Relaxed surfaces of ZnZrW4 (P4/nmm)

Miller indices refer to the conventional cell with roughly a = 3.2 Å, c = 19.6 Å. A slab's termination, or an adsorbate's site, needn't be the most stable one. Unless it was free, the lattice is the bulk crystal's, which may come from another functional.

A (001) slab (8 W, 2 Zn and 2 Zr atoms), relaxed in RPBE:
12
Lattice="3.1974 0 0 0 3.1974 0 0 0 33.9933" pbc="T T F"
Zn 2.398 2.398 7.658
Zr 0.799 0.799 9.579
W 2.398 2.398 11.448
W 0.799 0.799 12.98
W 2.398 2.398 14.623
W 0.799 0.799 16.186
W 2.398 2.398 17.807
W 0.799 0.799 19.37
W 2.398 2.398 21.013
W 0.799 0.799 22.546
Zr 2.398 2.398 24.414
Zn 0.799 0.799 26.336

A (001) slab with H added as an adsorbate (1 H, 32 W, 8 Zn and 8 Zr atoms), relaxed in RPBE with the first 24 atoms held:
49
Lattice="6.3948 0 0 0 6.3948 0 0 0 33.9933" pbc="T T F"
Zn 2.398 2.398 6.408
Zn 5.595 2.398 6.408
Zn 2.398 5.595 6.408
Zn 5.595 5.595 6.408
Zr 0.799 0.799 8.329
Zr 3.997 0.799 8.329
Zr 0.799 3.997 8.329
Zr 3.997 3.997 8.329
W 2.398 2.398 10.198
W 5.595 2.398 10.198
W 2.398 5.595 10.198
W 5.595 5.595 10.198
W 0.799 0.799 11.73
W 3.997 0.799 11.73
W 0.799 3.997 11.73
W 3.997 3.997 11.73
W 2.398 2.398 13.373
W 5.595 2.398 13.373
W 2.398 5.595 13.373
W 5.595 5.595 13.373
W 0.799 0.799 14.936
W 3.997 0.799 14.936
W 0.799 3.997 14.936
W 3.997 3.997 14.936
W 2.398 2.398 16.562
W 5.595 2.398 16.562
W 2.398 5.595 16.56
W 5.596 5.595 16.56
W 0.799 0.8 18.124
W 3.997 0.799 18.122
W 0.799 3.996 18.124
W 3.997 3.997 18.122
W 2.401 2.398 19.773
W 5.593 2.398 19.773
W 2.4 5.595 19.766
W 5.593 5.595 19.766
W 0.799 0.804 21.304
W 3.997 0.81 21.296
W 0.799 3.992 21.304
W 3.997 3.986 21.296
Zr 2.401 5.595 23.118
Zr 5.592 5.595 23.118
Zr 2.362 2.398 23.223
Zr 5.631 2.398 23.223
H 0.799 2.398 24.705
Zn 0.799 0.536 25.083
Zn 3.997 0.789 25.052
Zn 3.997 4.007 25.052
Zn 0.799 4.26 25.083

A (001) slab with H added as an adsorbate (1 H, 32 W, 8 Zn and 8 Zr atoms), relaxed in RPBE with the first 24 atoms held:
49
Lattice="6.3948 0 0 0 6.3948 0 0 0 33.9933" pbc="T T F"
Zn 2.398 2.398 6.408
Zn 5.595 2.398 6.408
Zn 2.398 5.595 6.408
Zn 5.595 5.595 6.408
Zr 0.799 0.799 8.329
Zr 3.997 0.799 8.329
Zr 0.799 3.997 8.329
Zr 3.997 3.997 8.329
W 2.398 2.398 10.198
W 5.595 2.398 10.198
W 2.398 5.595 10.198
W 5.595 5.595 10.198
W 0.799 0.799 11.73
W 3.997 0.799 11.73
W 0.799 3.997 11.73
W 3.997 3.997 11.73
W 2.398 2.398 13.373
W 5.595 2.398 13.373
W 2.398 5.595 13.373
W 5.595 5.595 13.373
W 0.799 0.799 14.936
W 3.997 0.799 14.936
W 0.799 3.997 14.936
W 3.997 3.997 14.936
W 2.399 2.399 16.562
W 5.596 2.397 16.56
W 2.397 5.596 16.56
W 5.595 5.595 16.561
W 0.798 0.798 18.125
W 3.995 0.799 18.122
W 0.799 3.995 18.122
W 3.995 3.995 18.122
W 2.385 2.385 19.769
W 5.586 2.405 19.769
W 2.405 5.586 19.769
W 5.608 5.608 19.765
W 0.803 0.803 21.319
W 3.986 0.801 21.296
W 0.801 3.986 21.296
W 3.988 3.988 21.287
Zr 5.49 2.454 23.134
Zr 2.454 5.49 23.134
Zr 5.637 5.637 23.145
Zr 2.334 2.334 23.296
Zn 0.682 0.682 25.034
Zn 4.169 0.78 25.086
Zn 4.019 4.019 25.074
Zn 0.78 4.169 25.086
H 1.884 1.884 25.342

A (001) slab with H added as an adsorbate (1 H, 32 W, 8 Zn and 8 Zr atoms), relaxed in RPBE with the first 24 atoms held:
49
Lattice="6.3948 0 0 0 6.3948 0 0 0 33.9933" pbc="T T F"
Zn 2.398 2.398 6.408
Zn 5.595 2.398 6.408
Zn 2.398 5.595 6.408
Zn 5.595 5.595 6.408
Zr 0.799 0.799 8.329
Zr 3.997 0.799 8.329
Zr 0.799 3.997 8.329
Zr 3.997 3.997 8.329
W 2.398 2.398 10.198
W 5.595 2.398 10.198
W 2.398 5.595 10.198
W 5.595 5.595 10.198
W 0.799 0.799 11.73
W 3.997 0.799 11.73
W 0.799 3.997 11.73
W 3.997 3.997 11.73
W 2.398 2.398 13.373
W 5.595 2.398 13.373
W 2.398 5.595 13.373
W 5.595 5.595 13.373
W 0.799 0.799 14.936
W 3.997 0.799 14.936
W 0.799 3.997 14.936
W 3.997 3.997 14.936
W 2.398 2.398 16.562
W 5.595 2.398 16.56
W 2.398 5.595 16.56
W 5.595 5.595 16.563
W 0.8 0.8 18.123
W 3.996 0.8 18.123
W 0.8 3.996 18.123
W 3.996 3.996 18.123
W 2.398 2.398 19.768
W 5.595 2.398 19.77
W 2.398 5.595 19.77
W 5.595 5.595 19.769
W 0.801 0.801 21.298
W 3.995 0.801 21.298
W 0.801 3.995 21.298
W 3.995 3.995 21.298
Zr 5.595 2.398 23.113
Zr 2.398 5.595 23.113
Zr 5.595 5.595 23.233
Zr 2.398 2.398 23.276
Zn 0.787 0.787 25.066
Zn 4.009 0.787 25.066
Zn 0.787 4.009 25.066
Zn 4.009 4.009 25.066
H 2.398 2.398 25.405

A (001) slab with N added as an adsorbate (1 N, 32 W, 8 Zn and 8 Zr atoms), relaxed in RPBE with the first 24 atoms held:
49
Lattice="6.3948 0 0 0 6.3948 0 0 0 33.9933" pbc="T T F"
Zn 2.398 2.398 6.408
Zn 5.595 2.398 6.408
Zn 2.398 5.595 6.408
Zn 5.595 5.595 6.408
Zr 0.799 0.799 8.329
Zr 3.997 0.799 8.329
Zr 0.799 3.997 8.329
Zr 3.997 3.997 8.329
W 2.398 2.398 10.198
W 5.595 2.398 10.198
W 2.398 5.595 10.198
W 5.595 5.595 10.198
W 0.799 0.799 11.73
W 3.997 0.799 11.73
W 0.799 3.997 11.73
W 3.997 3.997 11.73
W 2.398 2.398 13.373
W 5.595 2.398 13.373
W 2.398 5.595 13.373
W 5.595 5.595 13.373
W 0.799 0.799 14.936
W 3.997 0.799 14.936
W 0.799 3.997 14.936
W 3.997 3.997 14.936
W 2.397 2.398 16.563
W 5.596 2.398 16.563
W 2.398 5.595 16.557
W 5.595 5.596 16.557
W 0.799 0.8 18.127
W 3.997 0.797 18.122
W 0.799 3.996 18.127
W 3.997 3.999 18.122
W 2.394 2.399 19.776
W 5.599 2.397 19.776
W 2.401 5.597 19.757
W 5.592 5.594 19.757
W 0.799 0.808 21.311
W 3.997 0.816 21.29
W 0.799 3.988 21.311
W 3.996 3.98 21.29
Zr 2.441 5.606 23.057
Zr 5.552 5.585 23.057
Zr 2.341 2.404 23.343
Zr 5.652 2.392 23.343
N 0.799 2.398 24.821
Zn 3.983 0.645 25.1
Zn 4.011 4.151 25.1
Zn 0.818 0.471 25.15
Zn 0.781 4.325 25.15
